Relaxed point defects in Ti2GeSi3 (C2221)

Each is one defect in a periodic cell, named by the atoms that it adds and removes. Nearby atoms may have rearranged, and its site needn't be the most stable one. Unless it was free, the lattice is the bulk crystal's, which may come from another functional.

As in place of one Ti atom (AsGe8Si24Ti15), relaxed in r2SCAN:
48
Lattice="4.8428 8.3346 0 4.8428 -8.3346 0 -4.8428 0 -8.5804" pbc="T T T"
Ti -1.2 -4.181 -8.579
Si 1.206 -2.835 -8.571
Si 3.462 1.495 -8.578
Si 1.284 5.387 -8.572
Si -1.134 1.416 -8.507
Ti 0 -2.04 -6.459
Ge -2.403 -0.637 -6.466
Ti 0.012 6.286 -6.468
Ti 2.45 -6.189 -6.38
Ge 0.001 -4.876 -6.417
Si 2.425 -3.416 -6.444
Ge 2.434 -0.649 -6.44
Si 0.023 0.742 -6.409
Ti 2.435 2.119 -6.411
Ge 0.014 3.478 -6.415
Si 2.444 4.954 -6.444
Si 4.876 0.839 -6.338
Si 3.642 -2.782 -4.353
Ti 1.256 -4.167 -4.29
Si 1.228 -1.357 -4.316
Si 6.072 -1.34 -4.29
Ti -1.166 0.008 -4.281
Ti 3.677 -0.008 -4.3
Si 1.229 1.34 -4.29
Si 6.071 1.357 -4.264
Ti 1.271 4.167 -4.29
Si 3.621 5.566 -4.346
Si 3.642 -5.552 -4.228
Si 3.621 2.769 -4.234
Ge 4.857 -3.478 -2.165
Ti 2.45 -2.145 -2.2
Si 0.033 -0.839 -2.243
Si 4.866 -0.742 -2.171
Ge 4.844 4.876 -2.163
Ti 2.435 6.216 -2.169
Si 2.425 -4.918 -2.136
Ge 2.44 0.637 -2.114
Ge 7.277 0.649 -2.14
Ti 0.012 2.048 -2.112
Ti 4.843 2.04 -2.121
Si 2.444 3.381 -2.136
Si 3.709 -1.416 -0.074
Si 6.127 -5.387 -0.009
Si 8.305 -1.495 -0.003
As 0.633 0 0
Ti 6.028 0 0
Si 6.049 2.835 -0.009
Ti 3.643 4.181 -0.001

As in place of one Ge atom (AsGe7Si24Ti16), relaxed in r2SCAN:
48
Lattice="4.8428 8.3346 0 4.8428 -8.3346 0 -4.8428 0 -8.5804" pbc="T T T"
Ti -1.217 -4.172 -8.552
Si 1.253 -2.784 -8.559
Si 3.655 1.342 -8.563
Si 1.233 5.543 -8.561
Si -1.177 1.365 -8.549
Ti 2.402 -6.229 -6.435
As 0 -4.894 -6.435
Si 2.463 -3.41 -6.437
Ti 0 -2.108 -6.435
Ti 4.843 -2.075 -6.435
Ge -2.415 -0.702 -6.437
Ge 2.415 -0.702 -6.433
Si 0 0.718 -6.435
Si 4.843 0.703 -6.435
Ti 2.441 2.106 -6.436
Ge 0 3.454 -6.435
Si 2.38 4.924 -6.433
Si 3.598 -5.539 -4.264
Ti 1.217 -4.172 -4.319
Si 3.609 -2.792 -4.309
Si 1.178 -1.371 -4.264
Si 6.022 -1.364 -4.26
Ti -1.196 0.003 -4.288
Ti 3.645 0.003 -4.289
Si 6.03 1.342 -4.307
Si 1.177 1.365 -4.321
Ti 1.222 4.165 -4.287
Si 3.59 5.55 -4.311
Si 3.576 2.786 -4.238
Ge 4.846 4.876 -2.154
Si 2.421 -4.889 -2.145
Ge 4.84 -3.459 -2.136
Ti 2.421 -2.089 -2.145
Si 0.002 -0.724 -2.148
Si 4.841 -0.724 -2.142
Ge 2.421 0.706 -2.145
Ge 7.264 0.708 -2.145
Ti -0.002 2.076 -2.146
Ti 4.845 2.076 -2.144
Si 2.421 3.46 -2.145
Ti 2.421 6.243 -2.145
Si 6.11 -5.548 -0.052
Si 3.665 -1.371 -0.026
Si 8.507 -1.364 -0.03
Ti 1.198 0.003 -0.001
Ti 6.039 0.003 -0.002
Si 6.087 2.796 -0.026
Ti 3.621 4.165 -0.003

As in place of one Si atom (AsGe8Si23Ti16), relaxed in r2SCAN:
48
Lattice="4.8428 8.3346 0 4.8428 -8.3346 0 -4.8428 0 -8.5804" pbc="T T T"
Ti 1.188 0.002 -8.577
Si -1.183 1.373 -8.554
Si 3.664 1.406 -8.553
Si 1.241 5.541 -8.555
Si 1.239 -2.793 -8.55
Si 4.789 0.699 -6.486
Ge 0.013 3.469 -6.451
Ti 2.422 -6.238 -6.422
Ge -0.011 -4.863 -6.441
Si 2.419 -3.442 -6.436
Ti -0.001 -2.071 -6.436
Ti 4.84 -2.068 -6.436
Ge -2.416 -0.725 -6.445
Ge 2.407 -0.714 -6.433
Si -0.008 0.727 -6.431
Ti 2.417 2.092 -6.439
Si 2.42 4.899 -6.436
Si 3.668 -5.481 -4.266
Ti 1.227 -4.185 -4.292
Si 3.595 -2.796 -4.319
Si 1.179 -1.378 -4.263
Si 6.022 -1.428 -4.261
Ti -1.206 0.007 -4.286
Ti 3.654 0.004 -4.295
Si 1.18 1.362 -4.319
As 6.032 1.357 -4.319
Si 3.542 2.843 -4.258
Ti 1.222 4.165 -4.29
Si 3.606 5.538 -4.316
Ge 2.427 0.704 -2.15
Ti 4.845 2.071 -2.162
Si 2.433 -4.885 -2.141
Ge 4.844 -3.456 -2.14
Ti 2.421 -2.093 -2.145
Si 0.014 -0.738 -2.147
Si 4.838 -0.747 -2.137
Ge 7.322 0.678 -2.085
Ti 0.006 2.071 -2.142
Si 2.409 3.448 -2.132
Ge 4.846 4.871 -2.146
Ti 2.424 6.241 -2.143
Si 6.083 -5.535 -0.019
Ti 3.616 -4.164 0
Si 3.659 -1.369 -0.027
Si 8.506 -1.373 -0.027
Ti 1.2 0.004 -0.002
Si 6.083 2.797 -0.038
Ti 3.617 4.173 -0.001

Mo in place of one Ti atom (Ge8MoSi24Ti15), relaxed in r2SCAN:
48
Lattice="4.8428 8.3346 0 4.8428 -8.3346 0 -4.8428 0 -8.5804" pbc="T T T"
Ti -3.644 -0.001 -8.577
Si -1.181 1.362 -8.554
Si 3.662 1.368 -8.56
Ti -1.23 4.17 -8.575
Si 1.245 5.54 -8.553
Si 1.244 -2.83 -8.547
Ge 2.436 -0.701 -6.451
Ti 2.421 -6.241 -6.43
Ge 0 -4.88 -6.435
Si 2.423 -3.44 -6.424
Mo 0 -2.074 -6.435
Ti 4.843 -2.074 -6.435
Ge -2.436 -0.701 -6.419
Si 0 0.715 -6.435
Si 4.843 0.722 -6.435
Ti 2.421 2.094 -6.441
Ge 0 3.465 -6.435
Si 2.42 4.895 -6.447
Si 3.604 -5.535 -4.258
Ti 1.219 -4.171 -4.288
Si 3.597 -2.795 -4.317
Si 6.023 -1.376 -4.259
Si 1.194 -1.332 -4.274
Ti -1.191 0.001 -4.287
Ti 3.644 -0.001 -4.293
Si 1.181 1.362 -4.317
Si 6.024 1.368 -4.31
Si 3.604 2.806 -4.261
Ti 1.23 4.17 -4.296
Si 3.598 5.505 -4.324
Si 2.421 -4.899 -2.145
Ge 4.842 -3.463 -2.145
Ti 2.421 -2.098 -2.145
Si 0.001 -0.724 -2.149
Si 4.841 -0.724 -2.141
Ge 2.421 0.716 -2.145
Ge 7.264 0.709 -2.145
Ti -0.002 2.074 -2.146
Ti 4.844 2.074 -2.144
Si 2.421 3.434 -2.145
Ge 4.844 4.872 -2.145
Ti 2.421 6.246 -2.145
Si 6.082 -5.529 -0.029
Ti 3.624 -4.171 -0.003
Si 8.505 -1.376 -0.031
Si 3.649 -1.332 -0.016
Ti 6.034 0.001 -0.003
Si 6.082 2.8 -0.032

Mo in place of one Ge atom (Ge7MoSi24Ti16), relaxed in r2SCAN:
48
Lattice="4.8428 8.3346 0 4.8428 -8.3346 0 -4.8428 0 -8.5804" pbc="T T T"
Ti 1.197 -0.026 -8.578
Si 3.681 1.402 -8.55
Ti -1.23 4.165 -8.576
Si 1.207 -2.857 -8.533
Si -1.202 1.367 -8.548
Si 1.241 5.526 -8.55
Si 2.449 4.86 -6.456
Ti 2.413 -6.222 -6.444
Mo 0 -4.636 -6.435
Si 2.394 -3.474 -6.414
Ti 0 -2.003 -6.435
Ge -2.458 -0.709 -6.431
Ge 2.458 -0.709 -6.439
Si 0 0.753 -6.435
Si 4.843 0.914 -6.435
Ti 2.43 2.113 -6.427
Ge 0 3.473 -6.435
Ti 0 6.24 -6.435
Si 3.616 -5.547 -4.269
Si 3.601 -2.809 -4.321
Si 6.018 -1.374 -4.262
Ti -1.197 -0.026 -4.292
Ti 3.657 -0.013 -4.29
Si 1.202 1.367 -4.322
Si 6.004 1.402 -4.32
Si 3.673 2.787 -4.28
Ti 1.23 4.165 -4.295
Si 3.636 5.477 -4.338
Ti 1.244 -4.191 -4.233
Si 1.205 -1.344 -4.25
Ge 4.852 -3.477 -2.167
Ti 0 2.05 -2.172
Si 2.421 -4.947 -2.145
Ti 2.421 -2.102 -2.145
Si -0.004 -0.744 -2.143
Si 4.847 -0.744 -2.147
Ge 2.421 0.694 -2.145
Ge 7.264 0.684 -2.145
Ti 4.843 2.05 -2.118
Si 2.421 3.408 -2.145
Ge 4.833 4.857 -2.123
Ti 2.421 6.216 -2.145
Ti 3.599 -4.191 -0.057
Si 6.013 -5.547 -0.01
Si 8.51 -1.374 -0.028
Si 3.638 -1.344 -0.04
Ti 1.186 -0.013 0
Si 6.07 2.787 -0.022

Mo in place of one Si atom (Ge8MoSi23Ti16), relaxed in r2SCAN:
48
Lattice="4.8428 8.3346 0 4.8428 -8.3346 0 -4.8428 0 -8.5804" pbc="T T T"
Ti -1.214 -4.196 -8.57
Si 1.238 -2.815 -8.558
Ti 1.198 -0.023 -8.56
Si -1.178 1.311 -8.554
Si 3.666 1.343 -8.551
Ti -1.222 4.156 -8.578
Si 1.252 5.515 -8.552
Si 2.442 -3.419 -6.451
Si 4.881 0.679 -6.457
Ti -2.394 2.065 -6.506
Ge 0.04 -4.929 -6.416
Ti 0 -2.099 -6.433
Ge -2.437 -0.694 -6.429
Ge 2.442 -0.712 -6.437
Si 0.016 0.715 -6.428
Ti 2.424 2.091 -6.43
Ge -0.001 3.443 -6.43
Si 2.419 4.889 -6.433
Ti 0.011 6.236 -6.441
Si 3.585 -5.563 -4.28
Ti 1.228 -4.074 -4.284
Si 3.641 -2.804 -4.32
Si 1.184 -1.33 -4.265
Si 6.025 -1.225 -4.267
Ti -1.2 0.015 -4.282
Ti 3.641 0.014 -4.3
Si 1.18 1.385 -4.316
Mo 5.997 1.635 -4.325
Ti 1.23 4.15 -4.289
Si 3.579 5.536 -4.314
Si 3.596 2.784 -4.223
Si 2.397 -4.936 -2.161
Si -0.022 -0.724 -2.15
Si 4.854 -0.71 -2.152
Ge 2.41 0.702 -2.152
Ge 7.21 0.702 -2.152
Ge 4.845 -3.458 -2.145
Ti 2.422 -2.11 -2.149
Ti 7.251 -2.098 -2.146
Ti -0.006 2.075 -2.148
Ti 4.815 2.06 -2.071
Si 2.413 3.441 -2.138
Ge 4.825 4.896 -2.127
Si 6.072 -5.558 -0.05
Si 3.666 -1.39 -0.029
Si 8.505 -1.388 -0.029
Ti 1.201 -0.028 -0.03
Si 6.101 2.779 -0.001

Pd in place of one Ti atom (Ge8PdSi24Ti15), relaxed in r2SCAN:
48
Lattice="4.8428 8.3346 0 4.8428 -8.3346 0 -4.8428 0 -8.5804" pbc="T T T"
Si 1.234 -2.855 -8.562
Ti -3.619 -0.016 -8.564
Si 3.667 1.37 -8.563
Ti -1.251 4.187 -8.567
Si 1.259 5.559 -8.552
Si -1.193 1.325 -8.549
Ge 2.482 -0.656 -6.479
Si 2.356 4.826 -6.469
Ti 2.423 -6.243 -6.43
Ge 0 -4.967 -6.435
Si 2.487 -3.509 -6.402
Pd 0 -2.085 -6.435
Ti 4.843 -2.081 -6.435
Ge -2.482 -0.656 -6.392
Si 4.843 0.732 -6.435
Si 0 0.841 -6.435
Ti 2.42 2.091 -6.441
Ge 0 3.448 -6.435
Si 3.605 -5.54 -4.255
Ti 1.218 -4.194 -4.277
Si 3.584 -2.776 -4.318
Si 6.03 -1.394 -4.261
Si 1.184 -1.296 -4.256
Ti -1.187 0.022 -4.277
Ti 3.619 -0.016 -4.307
Si 1.193 1.325 -4.322
Si 6.018 1.37 -4.308
Si 3.603 2.839 -4.269
Ti 1.251 4.187 -4.303
Si 3.609 5.48 -4.309
Ge 4.846 -3.442 -2.155
Si 4.835 -0.743 -2.154
Si 2.421 -4.883 -2.145
Ti 2.421 -2.104 -2.145
Ti 7.264 -2.078 -2.145
Si 0.008 -0.743 -2.136
Ge 2.421 0.715 -2.145
Ge 7.264 0.7 -2.145
Ti 0.007 2.077 -2.147
Ti 4.836 2.077 -2.143
Si 2.421 3.442 -2.145
Ge 4.84 4.892 -2.136
Si 6.083 -5.496 -0.021
Ti 3.625 -4.194 -0.013
Si 8.498 -1.394 -0.029
Si 3.659 -1.296 -0.035
Ti 6.03 0.022 -0.014
Si 6.08 2.795 -0.035

Pd in place of one Ge atom (Ge7PdSi24Ti16), relaxed in r2SCAN:
48
Lattice="4.8428 8.3346 0 4.8428 -8.3346 0 -4.8428 0 -8.5804" pbc="T T T"
Si 1.228 -2.803 -8.56
Ti -3.647 -0.01 -8.574
Ti 1.193 0.01 -8.578
Si -1.192 1.379 -8.551
Si 3.686 1.409 -8.552
Ti -1.228 4.172 -8.574
Si 1.262 5.534 -8.524
Si 2.319 -3.515 -6.461
Pd 0 -4.958 -6.435
Ti 0 -2.069 -6.435
Ti 4.843 -2.082 -6.435
Ge -2.435 -0.705 -6.427
Ge 2.435 -0.705 -6.444
Si 0 0.718 -6.435
Si 4.843 0.819 -6.435
Ti -2.403 2.088 -6.433
Ti 2.403 2.088 -6.438
Ge 0 3.467 -6.435
Si 2.524 4.82 -6.41
Si 3.602 -5.523 -4.265
Si 3.581 -2.8 -4.347
Si 1.184 -1.362 -4.267
Si 6.018 -1.384 -4.267
Ti -1.193 0.01 -4.293
Ti 3.647 -0.01 -4.297
Si 1.192 1.379 -4.319
Si 6 1.409 -4.319
Si 3.647 2.826 -4.27
Ti 1.228 4.172 -4.297
Si 3.615 5.532 -4.311
Ti 1.236 -4.147 -4.229
Ge 4.851 -3.456 -2.174
Ti -0.001 2.072 -2.162
Si 2.421 -4.923 -2.145
Ti 2.421 -2.109 -2.145
Si -0.006 -0.717 -2.142
Si 4.849 -0.717 -2.148
Ge 2.421 0.704 -2.145
Ge 7.264 0.703 -2.145
Ti 4.844 2.072 -2.128
Si 2.421 3.416 -2.145
Ge 4.835 4.879 -2.116
Ti 2.421 6.246 -2.145
Ti 3.607 -4.147 -0.061
Si 6.039 -5.509 -0.02
Si 3.659 -1.362 -0.024
Si 8.51 -1.384 -0.023
Si 6.083 2.811 -0.025

Pd in place of one Si atom (Ge8PdSi23Ti16), relaxed in r2SCAN:
48
Lattice="4.8428 8.3346 0 4.8428 -8.3346 0 -4.8428 0 -8.5804" pbc="T T T"
Ti -1.222 -4.155 -8.578
Ti 1.198 -0.009 -8.573
Ti -1.221 4.155 -8.578
Si 1.244 5.528 -8.55
Si 1.235 -2.791 -8.55
Si -1.184 1.355 -8.548
Ge 0 -4.918 -6.435
Si 2.413 -3.441 -6.439
Ti 0 -2.062 -6.435
Ge -2.494 -0.663 -6.423
Ge 2.494 -0.663 -6.448
Si 0 0.718 -6.435
Pd 4.843 0.794 -6.435
Ti -2.404 2.1 -6.435
Ti 2.404 2.1 -6.436
Ge 0 3.465 -6.435
Si 2.43 4.893 -6.432
Ti 0 6.244 -6.435
Si 3.594 -5.546 -4.266
Ti 1.222 -4.155 -4.293
Si 3.599 -2.807 -4.321
Si 1.192 -1.368 -4.28
Si 6.019 -1.364 -4.258
Ti -1.198 -0.009 -4.298
Si 1.184 1.355 -4.322
Si 6 1.361 -4.288
Si 3.621 2.773 -4.26
Ti 1.221 4.155 -4.293
Si 3.608 5.544 -4.321
Ti 3.626 -0.026 -4.214
Si -0.012 -0.727 -2.172
Ti 0.003 2.077 -2.167
Si 2.421 -4.888 -2.145
Ge 4.85 -3.467 -2.142
Ti 2.421 -2.078 -2.145
Si 4.855 -0.727 -2.119
Ge 2.421 0.736 -2.145
Ge 7.264 0.72 -2.145
Ti 4.84 2.077 -2.123
Si 2.421 3.449 -2.145
Ge 4.836 4.868 -2.148
Ti 2.421 6.238 -2.145
Ti 1.216 -0.026 -0.076
Si 6.064 -5.561 -0.03
Si 3.651 -1.368 -0.011
Si 8.509 -1.364 -0.032
Si 8.529 1.361 -0.002
Si 6.092 2.788 -0.025

Re in place of one Ti atom (Ge8ReSi24Ti15), relaxed in r2SCAN:
48
Lattice="4.8428 8.3346 0 4.8428 -8.3346 0 -4.8428 0 -8.5804" pbc="T T T"
Ti -3.639 -0.005 -8.573
Si -1.178 1.352 -8.553
Si 3.664 1.367 -8.564
Ti -1.236 4.175 -8.569
Si 1.251 5.537 -8.554
Si 1.239 -2.84 -8.535
Ge 2.448 -0.692 -6.462
Si 2.419 4.891 -6.454
Ti 2.422 -6.241 -6.429
Ge 0 -4.889 -6.435
Si 2.424 -3.444 -6.417
Re 0 -2.076 -6.435
Ti 4.843 -2.075 -6.435
Ge -2.448 -0.692 -6.408
Si 0 0.706 -6.435
Si 4.843 0.723 -6.435
Ti 2.421 2.094 -6.442
Ge 0 3.461 -6.435
Si 3.605 -5.533 -4.257
Ti 1.215 -4.173 -4.288
Si 3.592 -2.798 -4.317
Si 6.025 -1.375 -4.257
Si 1.193 -1.319 -4.29
Ti -1.19 0.001 -4.287
Ti 3.639 -0.005 -4.297
Si 1.178 1.352 -4.318
Si 6.022 1.367 -4.307
Si 3.607 2.816 -4.261
Ti 1.236 4.175 -4.302
Si 3.604 5.494 -4.336
Si 0.005 -0.731 -2.154
Si 2.421 -4.899 -2.145
Ge 4.843 -3.456 -2.143
Ti 2.421 -2.098 -2.145
Si 4.838 -0.731 -2.136
Ge 2.421 0.723 -2.145
Ge 7.264 0.711 -2.145
Ti -0.001 2.076 -2.147
Ti 4.844 2.076 -2.144
Si 2.421 3.431 -2.145
Ge 4.843 4.878 -2.147
Ti 2.421 6.25 -2.145
Si 6.078 -5.519 -0.029
Ti 3.628 -4.173 -0.002
Si 8.504 -1.375 -0.034
Si 3.649 -1.319 0
Ti 6.033 0.001 -0.003
Si 6.081 2.801 -0.033

Re in place of one Ge atom (Ge7ReSi24Ti16), relaxed in r2SCAN:
48
Lattice="4.8428 8.3346 0 4.8428 -8.3346 0 -4.8428 0 -8.5804" pbc="T T T"
Si 1.147 -5.53 -8.564
Ti -3.656 -0.007 -8.575
Si 3.668 1.371 -8.565
Ti -1.229 4.166 -8.577
Si 1.222 -2.847 -8.543
Si -1.201 1.367 -8.543
Si 1.25 5.525 -8.542
Ti 2.399 -6.218 -6.434
Re 0 -4.628 -6.435
Si 2.38 -3.495 -6.429
Ti 0 -2.035 -6.435
Ge -2.457 -0.713 -6.43
Ge 2.457 -0.713 -6.44
Si 0 0.75 -6.435
Si 4.843 0.95 -6.435
Ti 2.444 2.117 -6.436
Ge 0 3.469 -6.435
Si 2.463 4.84 -6.441
Ti 0 6.24 -6.435
Si 3.614 -5.546 -4.268
Si 3.593 -2.81 -4.328
Si 6.013 -1.373 -4.262
Si 1.206 -1.347 -4.252
Ti -1.196 -0.024 -4.29
Ti 3.656 -0.007 -4.296
Si 1.201 1.367 -4.327
Si 6.018 1.371 -4.305
Si 3.696 2.805 -4.307
Ti 1.229 4.166 -4.294
Si 3.621 5.488 -4.328
Ti 1.243 -4.196 -4.235
Ge 4.85 -3.472 -2.165
Ti 0 2.056 -2.169
Si 2.421 -4.942 -2.145
Ti 2.421 -2.107 -2.145
Si 0.001 -0.742 -2.143
Si 4.842 -0.742 -2.147
Ge 2.421 0.702 -2.145
Ge 7.264 0.682 -2.145
Ti 4.843 2.056 -2.121
Si 2.421 3.409 -2.145
Ge 4.836 4.863 -2.126
Ti 2.421 6.223 -2.145
Ti 3.6 -4.196 -0.055
Si 8.515 -1.373 -0.028
Si 3.637 -1.347 -0.038
Ti 6.039 -0.024 0
Si 6.072 2.788 -0.023

Re in place of one Si atom (Ge8ReSi23Ti16), relaxed in r2SCAN:
48
Lattice="4.8428 8.3346 0 4.8428 -8.3346 0 -4.8428 0 -8.5804" pbc="T T T"
Ti -1.216 -4.189 -8.572
Si 1.241 -2.815 -8.558
Ti 1.197 -0.019 -8.561
Si -1.177 1.317 -8.555
Ti -1.223 4.149 -8.579
Si 1.245 5.517 -8.553
Si 3.672 1.344 -8.541
Si 2.442 -3.422 -6.45
Ti -2.394 2.062 -6.508
Ge 0.029 -4.921 -6.426
Ti 0.002 -2.098 -6.435
Ge -2.423 -0.718 -6.447
Ge 2.441 -0.708 -6.43
Si 0.012 0.717 -6.429
Si 4.907 0.693 -6.424
Ti 2.419 2.094 -6.431
Ge -0.008 3.445 -6.423
Si 2.414 4.888 -6.435
Ti 0.01 6.243 -6.435
Si 3.571 -5.581 -4.269
Ti 1.228 -4.105 -4.284
Si 3.638 -2.807 -4.318
Si 1.182 -1.331 -4.266
Si 6.026 -1.193 -4.268
Ti -1.217 0.019 -4.291
Ti 3.653 0.017 -4.29
Si 1.179 1.38 -4.315
Re 6.008 1.648 -4.326
Ti 1.23 4.151 -4.29
Si 3.579 5.532 -4.316
Si 3.61 2.761 -4.24
Ti 7.252 -2.093 -2.151
Si -0.023 -0.725 -2.155
Ge 2.41 0.702 -2.151
Ge 7.195 0.715 -2.168
Si 2.407 -4.928 -2.149
Ge 4.85 -3.459 -2.147
Ti 2.42 -2.11 -2.147
Si 4.843 -0.733 -2.139
Ti -0.007 2.075 -2.147
Ti 4.817 2.054 -2.076
Si 2.422 3.438 -2.148
Ge 4.823 4.894 -2.131
Si 6.076 -5.553 -0.051
Si 3.666 -1.395 -0.03
Si 8.503 -1.382 -0.028
Ti 1.2 -0.021 -0.026
Si 6.096 2.785 -0.004

Ni in place of one Ti atom (Ge8NiSi24Ti15), relaxed in r2SCAN:
48
Lattice="4.8428 8.3346 0 4.8428 -8.3346 0 -4.8428 0 -8.5804" pbc="T T T"
Si 1.249 -2.82 -8.552
Si 3.645 1.393 -8.569
Ti -1.217 4.174 -8.577
Si 1.233 5.466 -8.559
Si -1.082 1.461 -8.507
Ti -0.019 -2.049 -6.45
Ge -2.462 -0.702 -6.54
Ti 2.421 -6.222 -6.424
Ge -0.004 -4.898 -6.431
Si 2.424 -3.44 -6.431
Ge 2.445 -0.701 -6.441
Si 0.007 0.71 -6.422
Si 4.863 0.75 -6.445
Ti 2.449 2.076 -6.445
Ge 0.009 3.457 -6.427
Si 2.427 4.928 -6.443
Ti 0.006 6.235 -6.427
Si 3.604 -5.558 -4.263
Ti 1.227 -4.167 -4.29
Si 3.604 -2.777 -4.318
Si 1.178 -1.337 -4.265
Si 6.05 -1.342 -4.282
Ti -1.202 0.006 -4.301
Ti 3.641 -0.006 -4.279
Si 1.207 1.342 -4.299
Si 6.02 1.337 -4.316
Si 3.601 2.789 -4.255
Ti 1.237 4.167 -4.29
Si 3.601 5.546 -4.326
Ge 4.852 -3.457 -2.154
Ti 2.421 -2.112 -2.157
Si 4.85 -0.71 -2.158
Ti 0.006 2.1 -2.154
Si 2.424 -4.894 -2.149
Si 0.02 -0.75 -2.135
Ge 7.288 0.701 -2.139
Ti 4.823 2.049 -2.13
Si 2.427 3.406 -2.137
Ge 4.839 4.898 -2.149
Ti 2.449 6.259 -2.135
Ge 2.381 0.702 -2.041
Si 3.76 -1.461 -0.073
Si 6.076 -5.466 -0.022
Ti 3.626 -4.174 -0.003
Si 8.488 -1.393 -0.011
Ni 0.891 0 0
Ti 6.042 0 0
Si 6.092 2.82 -0.029

Ni in place of one Ge atom (Ge7NiSi24Ti16), relaxed in r2SCAN:
48
Lattice="4.8428 8.3346 0 4.8428 -8.3346 0 -4.8428 0 -8.5804" pbc="T T T"
Si 1.217 -2.797 -8.569
Ti -3.65 -0.008 -8.569
Ti 1.194 0.005 -8.579
Si 3.677 1.404 -8.556
Ti -1.23 4.171 -8.576
Si 1.145 -5.489 -8.529
Si -1.197 1.384 -8.55
Si 1.282 5.523 -8.51
Si 2.245 -3.57 -6.488
Ni 0 -4.956 -6.435
Ti 0 -2.072 -6.435
Ti 4.843 -2.079 -6.435
Ge -2.442 -0.703 -6.423
Ge 2.442 -0.703 -6.447
Si 0 0.718 -6.435
Si 4.843 0.94 -6.435
Ti -2.411 2.09 -6.427
Ti 2.411 2.09 -6.444
Ge 0 3.472 -6.435
Si 2.598 4.765 -6.383
Si 3.561 -2.812 -4.361
Si 3.602 -5.527 -4.264
Ti 1.217 -4.168 -4.258
Si 1.188 -1.369 -4.272
Si 6.016 -1.389 -4.269
Ti -1.194 0.005 -4.292
Ti 3.65 -0.008 -4.301
Si 1.197 1.384 -4.321
Si 6.008 1.404 -4.315
Si 3.698 2.845 -4.341
Ti 1.23 4.171 -4.295
Si 3.626 5.537 -4.301
Ge 4.841 -3.455 -2.172
Ti 0.003 2.076 -2.155
Si 2.421 -4.911 -2.145
Ti 2.421 -2.103 -2.145
Si 0 -0.718 -2.142
Si 4.843 -0.718 -2.148
Ge 2.421 0.711 -2.145
Ge 7.264 0.705 -2.145
Ti 4.84 2.076 -2.135
Si 2.421 3.402 -2.145
Ge 4.845 4.88 -2.118
Ti 2.421 6.246 -2.145
Ti 3.626 -4.168 -0.032
Si 3.655 -1.369 -0.019
Si 8.513 -1.389 -0.021
Si 6.084 2.808 -0.026

Ni in place of one Si atom (Ge8NiSi23Ti16), relaxed in r2SCAN:
48
Lattice="4.8428 8.3346 0 4.8428 -8.3346 0 -4.8428 0 -8.5804" pbc="T T T"
Ti -1.219 -4.156 -8.573
Ti 1.198 -0.009 -8.575
Si -1.183 1.357 -8.55
Ti -1.221 4.16 -8.578
Si 1.236 -2.785 -8.547
Si 3.737 1.343 -8.513
Si 1.247 5.536 -8.545
Ge 2.559 -0.618 -6.475
Ge 0 -5.015 -6.435
Si 2.409 -3.445 -6.441
Ti 0 -2.068 -6.435
Ge -2.559 -0.618 -6.396
Si 0 0.713 -6.435
Ni 4.843 0.802 -6.435
Ti -2.409 2.097 -6.44
Ti 2.409 2.097 -6.43
Ge 0 3.46 -6.435
Si 2.434 4.889 -6.43
Ti 0 6.244 -6.435
Si 5.949 1.343 -4.358
Si 3.586 -5.554 -4.265
Ti 1.219 -4.156 -4.298
Si 3.596 -2.799 -4.325
Si 1.206 -1.356 -4.289
Si 6.009 -1.368 -4.251
Ti -1.198 -0.009 -4.295
Si 1.183 1.357 -4.321
Si 3.617 2.773 -4.26
Ti 1.221 4.16 -4.293
Si 3.607 5.549 -4.324
Ti 3.64 -0.007 -4.245
Si -0.002 -0.727 -2.169
Ti 0.001 2.074 -2.159
Si 2.421 -4.892 -2.145
Ge 4.846 -3.466 -2.141
Ti 2.421 -2.083 -2.145
Si 4.845 -0.727 -2.121
Ge 2.421 0.727 -2.145
Ge 7.264 0.733 -2.145
Ti 4.842 2.074 -2.131
Si 2.421 3.446 -2.145
Ge 4.84 4.868 -2.149
Ti 2.421 6.238 -2.145
Si 6.069 -5.561 -0.03
Si 3.637 -1.356 -0.001
Si 8.519 -1.368 -0.039
Ti 1.202 -0.007 -0.045
Si 6.099 2.78 -0.026

Co in place of one Ti atom (CoGe8Si24Ti15), relaxed in r2SCAN:
48
Lattice="4.8428 8.3346 0 4.8428 -8.3346 0 -4.8428 0 -8.5804" pbc="T T T"
Si 1.25 -2.819 -8.55
Si 3.669 1.371 -8.568
Ti -1.219 4.176 -8.577
Si 1.228 5.508 -8.557
Si -1.082 1.466 -8.509
Ge -2.459 -0.695 -6.561
Si 4.865 0.734 -6.468
Ti 2.418 -6.227 -6.429
Ge -0.002 -4.898 -6.433
Si 2.422 -3.443 -6.428
Ti -0.018 -2.053 -6.448
Ge 2.445 -0.705 -6.443
Si 0.005 0.708 -6.422
Ti 2.445 2.077 -6.447
Ge 0.009 3.458 -6.428
Si 2.422 4.927 -6.443
Ti 0.002 6.239 -6.425
Si 3.602 -5.554 -4.266
Ti 1.225 -4.167 -4.29
Si 3.602 -2.78 -4.314
Si 1.175 -1.339 -4.256
Si 6.046 -1.344 -4.287
Ti -1.206 0.003 -4.302
Ti 3.637 -0.003 -4.279
Si 1.203 1.344 -4.294
Si 6.018 1.339 -4.324
Si 3.598 2.796 -4.257
Ti 1.233 4.167 -4.29
Si 3.598 5.539 -4.323
Si 2.422 -4.892 -2.153
Ge 4.851 -3.458 -2.153
Ti 2.418 -2.108 -2.152
Si 4.848 -0.708 -2.159
Ti 0.002 2.096 -2.155
Si 0.022 -0.734 -2.112
Ge 7.288 0.705 -2.138
Ti 4.824 2.053 -2.133
Si 2.422 3.407 -2.137
Ge 4.841 4.898 -2.147
Ti 2.445 6.257 -2.133
Ge 2.384 0.695 -2.02
Si 3.761 -1.466 -0.072
Si 6.071 -5.508 -0.023
Ti 3.624 -4.176 -0.004
Si 8.512 -1.371 -0.013
Co 0.917 0 0
Ti 6.038 0 0
Si 6.093 2.819 -0.03
